Relaxed structures: R-3m Sr3P2O8(01-12) on Fm-3m GeTe(110)

2 cells of Sr3P2O8(01-12) on 3 of GeTe(110), with [01-1-1] along [1-1-2]; the film is strained by +0.1% and −4.0% in the plane and +1.6% along its normal. The learned potential PET-MAD placed the film on the substrate, for up to three pairs of terminations. DFT then relaxed up to 6 Å on each side of the interface, with the rest of the substrate held and the rest of the film rigid, and the same atoms of each slab alone.

The interface (33 Ge, 80 O, 20 P, 30 Sr and 33 Te atoms), relaxed in r2SCAN+rVV10:
196
Lattice="4.2036 5.9447 0 -8.4071 5.9447 0 0 0 60.48" pbc="T T F"
Te 0.003 2.885 7.913
Te -4.201 8.83 7.913
Te 0.002 8.83 7.913
Ge 0.003 0.172 8.206
Ge -4.2 6.117 8.206
Ge 0.003 6.117 8.206
Ge -2.098 3.04 9.8
Ge 2.106 3.04 9.8
Ge -2.098 8.985 9.8
Te -6.303 5.878 10.043
Te -2.099 5.878 10.043
Te 2.104 5.878 10.043
Te 0 2.919 12.243
Te -4.204 8.864 12.243
Te 0 8.864 12.243
Ge 0.002 0.193 12.326
Ge -4.202 6.138 12.326
Ge 0.002 6.138 12.326
Ge -2.102 2.972 14.279
Ge 2.102 2.972 14.279
Te -6.305 5.945 14.279
Te -2.102 5.945 14.279
Te 2.102 5.945 14.279
Ge -2.102 8.917 14.279
Ge 0 0 16.381
Te -4.204 2.972 16.381
Te 0 2.972 16.381
Ge -4.204 5.945 16.381
Ge 0 5.945 16.381
Te -4.204 8.917 16.381
Ge -2.102 2.972 18.483
Ge 2.102 2.972 18.483
Te -6.305 5.945 18.483
Te -2.102 5.945 18.483
Te 2.102 5.945 18.483
Ge -2.102 8.917 18.483
Ge 0 0 20.584
Te -4.204 2.972 20.584
Te 0 2.972 20.584
Ge -4.204 5.945 20.584
Ge 0 5.945 20.584
Te -4.204 8.917 20.584
Ge -2.102 2.972 22.686
Ge 2.102 2.972 22.686
Te -6.305 5.945 22.686
Te -2.102 5.945 22.686
Te 2.102 5.945 22.686
Ge -2.102 8.917 22.686
Te -0.038 2.975 24.705
Ge -4.177 5.697 24.651
Ge 0.004 5.721 24.656
Te -4.177 8.883 24.737
Te 0.001 8.907 24.73
Ge -4.075 11.627 24.734
Te -6.359 5.895 26.91
Te 2.082 5.918 26.871
Ge -6.406 8.699 26.952
Ge -2.023 2.83 27.09
Te -2.087 5.919 27.126
Ge -1.975 8.748 27.092
Ge 0.084 5.55 28.729
Te -4.264 8.857 28.727
Ge -4.217 11.561 28.654
Te 0.032 2.89 28.947
Te -4.068 2.987 29.064
Ge -3.977 5.624 29.596
O -2.278 7.741 31.356
O 1.572 4.801 31.549
O -3.342 5.469 31.494
Sr 0.064 6.934 31.739
Sr -4.436 9.91 31.803
O 0.131 2.802 32.302
P -3.094 6.853 32.269
P 0.961 4.004 32.711
O -4.427 7.521 32.652
O -2.521 10.271 33.319
O -0.38 8.839 33.395
Sr -2.231 3.891 33.48
O 3.782 5.861 33.462
O -2.321 6.449 33.545
O 1.746 7.379 33.463
O 2.123 3.502 33.636
O 0.063 4.968 33.553
Sr -6.641 6.929 33.587
P -1.35 9.741 34.163
P 2.874 6.77 34.296
O -4.781 4.991 34.751
O -0.502 1.934 34.966
Sr -0.178 6.963 35.189
O -1.987 8.887 35.315
Sr -4.366 9.954 35.273
O 2.23 5.895 35.409
O -1.691 4.774 35.811
O -5.841 7.77 35.825
Sr -3.453 6.674 35.94
Sr 0.739 3.782 35.971
O -3.127 2.767 36.341
O -7.288 5.759 36.306
P -2.301 3.901 36.943
P -6.487 6.897 36.942
O 2.702 4.235 37.632
O 0.546 5.774 37.627
O -1.502 7.207 37.632
O -3.657 8.747 37.627
Sr 2.873 6.763 37.724
Sr -1.33 9.736 37.724
O 0.997 1.813 37.818
O -1.165 3.348 37.818
O -3.206 4.785 37.818
O -5.368 6.32 37.818
P -0.366 6.647 38.507
P -4.57 9.619 38.507
O 0.446 7.786 39.124
O -3.758 10.758 39.124
Sr 0.798 3.832 39.477
Sr -3.405 6.805 39.477
O -0.988 5.772 39.621
O -5.192 8.745 39.621
O -0.713 1.682 40.095
O -4.916 4.654 40.095
Sr -2.502 3.622 40.239
Sr -6.705 6.595 40.239
O 2.052 5.617 40.59
O -2.151 8.589 40.59
P 2.867 6.753 41.209
P -1.337 9.726 41.209
O 1.505 2.672 41.897
O -0.543 4.105 41.901
O -2.699 5.644 41.897
O -4.746 7.077 41.901
Sr -0.372 6.633 41.993
Sr -4.575 9.606 41.993
O -0.206 0.245 42.087
O -2.248 1.682 42.088
O -4.409 3.218 42.087
O -6.451 4.655 42.088
P 0.592 3.544 42.776
P -3.611 6.516 42.776
O 1.405 4.683 43.393
O -2.799 7.656 43.393
Sr -2.446 3.702 43.746
Sr -6.65 6.675 43.746
O -0.029 2.67 43.891
O -4.233 5.642 43.891
O 0.246 7.496 44.364
O -3.958 10.469 44.364
Sr 2.661 6.464 44.509
Sr -1.543 9.437 44.509
O -1.193 5.486 44.86
O -5.396 8.459 44.86
P -0.378 6.623 45.478
P -4.582 9.595 45.478
O 0.416 1.002 46.171
O -1.74 2.541 46.166
O -3.788 3.975 46.171
O -5.943 5.514 46.166
Sr 0.587 3.531 46.263
Sr -3.616 6.503 46.263
O 2.915 4.524 46.357
O 0.753 6.06 46.357
O -1.289 7.497 46.357
O -3.451 9.032 46.357
P -2.652 3.414 47.046
P -6.856 6.386 47.046
O -1.85 4.556 47.666
O -6.053 7.529 47.666
Sr 2.71 6.538 48.053
Sr -1.493 9.51 48.053
O -3.274 2.53 48.162
O -7.477 5.503 48.162
O 1.2 4.405 48.633
O -3.004 7.377 48.633
Sr -0.587 6.334 48.74
Sr -4.791 9.306 48.74
O -0.228 2.387 49.111
O -4.432 5.36 49.111
P 0.577 3.522 49.76
P -3.626 6.495 49.76
Sr -2.652 3.411 50.437
Sr -6.855 6.384 50.437
O 3.419 5.372 50.505
O 1.372 6.819 50.508
O -0.784 8.344 50.505
O -2.832 9.791 50.508
O 1.733 2.938 50.583
O -0.357 4.417 50.586
O -2.471 5.91 50.583
O -4.56 7.389 50.586
P 2.539 6.295 51.416
P -1.665 9.268 51.416
O -0.833 1.527 51.888
O -5.037 4.499 51.888
Sr -0.572 6.359 52.079
Sr -4.775 9.331 52.079
O 1.929 5.429 52.539
O -2.275 8.402 52.539

The strained slab of R-3m Sr3P2O8(01-12) alone (80 O, 20 P and 30 Sr atoms), relaxed in r2SCAN+rVV10:
130
Lattice="4.2036 5.9447 0 -8.4071 5.9447 0 0 0 34.56" pbc="T T F"
O 1.637 4.779 6.75
O -2.535 7.747 6.73
Sr -0.13 6.834 7.183
Sr -4.344 9.785 7.183
O -3.648 5.512 7.287
O 0.432 2.603 7.361
P -3.157 6.847 7.814
P 1.025 3.905 7.86
O -4.263 7.681 8.54
O -0.014 4.779 8.64
O 3.777 5.834 8.709
O 1.717 7.351 8.687
O -0.417 8.812 8.708
O -2.491 10.316 8.671
O 2.141 3.526 8.898
Sr -2.38 3.942 8.874
O -2.075 6.517 8.905
Sr -6.62 6.922 8.895
P 2.862 6.757 9.518
P -1.341 9.734 9.507
O -0.509 1.945 10.148
O -4.719 4.932 10.124
Sr -0.168 6.957 10.55
Sr -4.372 9.934 10.56
O 2.219 5.91 10.661
O -1.987 8.892 10.653
O -1.667 4.804 11.131
O -5.864 7.782 11.133
Sr 0.734 3.762 11.219
Sr -3.464 6.727 11.207
O -3.104 2.787 11.608
O -7.301 5.764 11.601
P -2.297 3.921 12.243
P -6.497 6.897 12.243
O 2.695 4.238 12.93
O 0.539 5.777 12.925
O -1.509 7.21 12.93
O -3.664 8.749 12.925
Sr 2.866 6.766 13.022
Sr -1.337 9.739 13.022
O 0.99 1.815 13.116
O -1.172 3.351 13.116
O -3.213 4.788 13.116
O -5.375 6.323 13.116
P -0.373 6.65 13.805
P -4.577 9.622 13.805
O 0.439 7.789 14.422
O -3.765 10.761 14.422
Sr 0.791 3.835 14.775
Sr -3.412 6.808 14.775
O -0.995 5.775 14.919
O -5.199 8.747 14.919
O -0.72 1.685 15.393
O -4.923 4.657 15.393
Sr -2.509 3.625 15.537
Sr -6.712 6.598 15.537
O 2.045 5.62 15.889
O -2.159 8.592 15.889
P 2.86 6.756 16.507
P -1.344 9.728 16.507
O 1.498 2.674 17.195
O -0.55 4.108 17.199
O -2.706 5.647 17.195
O -4.753 7.08 17.199
Sr -0.379 6.636 17.291
Sr -4.582 9.608 17.291
O -0.213 0.248 17.386
O -2.255 1.685 17.386
O -4.416 3.221 17.386
O -6.458 4.658 17.386
P 0.585 3.547 18.074
P -3.618 6.519 18.074
O 1.397 4.686 18.692
O -2.806 7.659 18.692
Sr -2.454 3.705 19.044
Sr -6.657 6.677 19.044
O -0.036 2.672 19.189
O -4.24 5.645 19.189
O 0.239 7.499 19.662
O -3.965 10.472 19.662
Sr 2.654 6.467 19.807
Sr -1.55 9.44 19.807
O -1.2 5.489 20.158
O -5.403 8.462 20.158
P -0.385 6.626 20.777
P -4.589 9.598 20.777
O 0.409 1.005 21.469
O -1.747 2.544 21.464
O -3.795 3.978 21.469
O -5.95 5.517 21.464
Sr 0.58 3.534 21.561
Sr -3.623 6.506 21.561
O 2.908 4.527 21.655
O 0.746 6.063 21.655
O -1.296 7.5 21.655
O -3.458 9.035 21.655
P -2.659 3.417 22.344
P -6.863 6.389 22.344
O -1.857 4.559 22.964
O -6.06 7.532 22.964
Sr 2.703 6.541 23.352
Sr -1.501 9.513 23.352
O -3.281 2.533 23.46
O -7.484 5.505 23.46
O 1.193 4.408 23.931
O -3.011 7.38 23.931
Sr -0.594 6.337 24.039
Sr -4.798 9.309 24.039
O -0.236 2.39 24.409
O -4.439 5.363 24.409
P 0.57 3.525 25.059
P -3.633 6.498 25.059
Sr -2.659 3.414 25.736
Sr -6.862 6.387 25.736
O 3.412 5.375 25.803
O 1.365 6.822 25.806
O -0.791 8.347 25.803
O -2.839 9.794 25.806
O 1.726 2.94 25.881
O -0.364 4.42 25.884
O -2.478 5.913 25.881
O -4.567 7.392 25.884
P 2.532 6.298 26.714
P -1.672 9.271 26.714
O -0.84 1.53 27.186
O -5.044 4.502 27.186
Sr -0.579 6.362 27.377
Sr -4.782 9.334 27.377
O 1.922 5.432 27.837
O -2.282 8.405 27.837
